Relaxed surfaces of Ag2HgGeSe3S (Cm)

Miller indices refer to the conventional cell with roughly a = 8.3 Å, b = 8.3 Å, c = 7.0 Å, beta = 125.4°. A slab's termination, or an adsorbate's site, needn't be the most stable one. Unless it was free, the lattice is the bulk crystal's, which may come from another functional.

A (001) slab (6 Ag, 3 Ge, 3 Hg, 3 S and 9 Se atoms), relaxed in r2SCAN+rVV10 with the first 14 atoms held:
24
Lattice="5.8115 0 0 -0.0101 5.8115 0 0 0 32.1295" pbc="T T F"
S 2.95 2.856 11.474
Se 0.339 5.463 11.822
Ag 1.51 1.691 13.11
Ag 4.113 4.299 13.11
Se 3 0.159 14.733
Se 5.648 2.812 14.733
Hg 1.736 4.068 16.119
Ge 4.499 1.31 16.179
S -0.006 5.808 17.384
Se 3.205 2.602 17.732
Ag 1.167 1.439 19.02
Ag 4.365 4.642 19.02
Se 0.043 3.11 20.642
Se 2.692 5.763 20.642
Ag 1.606 1.337 8.447
Se 3.13 5.285 8.731
Se 0.065 3.193 8.772
Hg 4.705 1.184 10.162
Ge 1.649 4.199 10.267
Hg 4.48 1.352 22.145
Ge 1.517 4.295 22.102
S 2.974 3.26 23.432
Se 0 5.368 23.645
Ag 1.539 1.454 23.806

A (001) slab (6 Ag, 3 Ge, 3 Hg, 3 S and 9 Se atoms), relaxed in r2SCAN+rVV10 with the first 12 atoms held:
24
Lattice="5.8115 0 0 -0.0101 5.8115 0 0 0 30.5068" pbc="T T F"
Ag 1.51 1.691 11.487
Ag 4.113 4.299 11.487
Se 3 0.159 13.11
Se 5.648 2.812 13.11
Hg 1.736 4.068 14.496
Ge 4.499 1.31 14.557
S -0.006 5.808 15.762
Se 3.205 2.602 16.109
Ag 1.167 1.439 17.397
Ag 4.365 4.642 17.397
Se 0.043 3.11 19.02
Se 2.692 5.763 19.02
Se 0.241 3.019 7.201
Se 2.783 5.565 7.201
Hg 4.624 1.185 8.343
Ge 1.58 4.224 8.706
S 2.918 2.889 9.91
Se 0.245 5.557 10.22
Hg 5.02 0.79 20.246
Ge 1.697 4.107 20.388
S 3.133 2.674 21.268
Ag 1.285 1.402 22.122
Ag 4.402 4.524 22.122
Se 1 4.803 22.654

A (110) slab (12 Ag, 6 Ge, 6 Hg, 6 S and 18 Se atoms), relaxed in r2SCAN+rVV10 with the first 22 atoms held:
48
Lattice="7.1636 0 0 -2.5147 10.6527 0 0 0 30.093" pbc="T T F"
Se 4.854 4.38 11.323
Se 0.015 9.706 11.323
Hg 6.256 2.401 12.431
Hg 1.417 7.727 12.431
Se 1.595 2.91 13.048
Se 3.92 8.237 13.048
Ag 2.308 0.377 13.534
Ag 4.632 5.703 13.534
Se 4.854 0.94 14.166
Se 0.015 6.266 14.166
Ge 1.349 4.431 14.887
Ge 3.673 9.757 14.887
S 3.394 4.974 15.545
S -1.445 10.301 15.545
Ag 4.632 2.862 15.882
Ag -0.207 8.189 15.882
Se 0.015 3.377 16.554
Se 2.339 8.703 16.554
Hg 1.417 1.397 17.662
Hg 3.741 6.724 17.662
Se 3.92 1.907 18.279
Se -0.919 7.233 18.279
Se -0.638 3.905 7.704
Se 1.782 9.523 7.731
Hg -0.392 8.406 8.073
Se 2.781 1.997 8.679
Se 4.851 6.999 8.714
Ag 0.251 1.935 9.13
Ag 2.261 7.432 9.162
Ge -0.891 5.155 9.56
Ge 3.907 0.265 9.719
S 5.993 0.483 10.486
Ag 2.358 3.68 10.541
S 1.067 5.827 10.492
Ag 4.663 8.916 10.496
Ag -0.299 4.657 18.794
Ag 2.3 10.072 18.781
Se 2.303 5.288 19.385
Se -2.35 10.615 19.5
Ge 3.746 3.51 20.067
Ge -1.179 8.6 20.22
Ag 0.156 2.264 20.711
S 1.061 8.926 20.707
S 5.683 4.072 20.892
Ag 3.048 7.142 20.929
Hg 3.148 0.44 21.525
Se 2.47 2.742 21.99
Se 5.028 7.98 22.188

A (11-1) slab (12 Ag, 6 Ge, 6 Hg, 6 S and 18 Se atoms), relaxed in r2SCAN+rVV10 with the first 22 atoms held:
48
Lattice="7.2371 0 0 2.4892 10.609 0 0 0 29.9978" pbc="T T F"
S 1.094 3.733 11.408
S 5.957 9.037 11.408
Hg 5.877 4.543 12.399
Hg 3.503 9.848 12.399
Se 5.009 2.073 12.904
Se 2.635 7.378 12.904
Ag 2.543 2.803 13.182
Ag 7.406 8.108 13.182
Se 1.133 0.901 14.431
Se 5.997 6.206 14.431
Ge 6.047 1.279 14.894
Ge 3.673 6.584 14.894
Se 2.635 4.477 15.277
Se 7.498 9.781 15.277
Ag 7.406 4.604 16.048
Ag 5.032 9.909 16.048
S 5.957 2.682 16.608
S 3.584 7.986 16.608
Hg 3.503 3.492 17.599
Hg 8.366 8.797 17.599
Se 2.635 1.022 18.103
Se 7.498 6.326 18.103
Se 7.465 2.867 7.518
Se 4.763 8.296 7.713
Hg 5.477 10.606 8.179
Ag 5.713 4.113 8.688
Se 7.969 6.964 8.711
Ag 2.482 8.747 8.943
Se 3.498 2.24 9.083
Ge 1.101 2.423 9.591
Ge 5.953 7.576 9.706
Se 7.261 0.348 10.253
Se 4.65 5.662 10.304
Ag 4.651 0.514 10.73
Ag 1.986 5.97 10.7
Ag 7.492 2.04 18.482
Ag 5.113 7.443 18.481
Se 3.633 5.255 19.514
Se 8.597 10.523 19.548
Ge 3.761 0.026 20.013
Ge 8.57 5.776 20.141
Se 7.192 3.756 20.563
Ag 2.797 8.681 20.755
Se 5.327 8.662 20.771
Ag 4.581 3.397 20.929
Hg 1.778 2.388 21.428
S 3.81 1.305 21.941
S 8.605 6.993 21.863
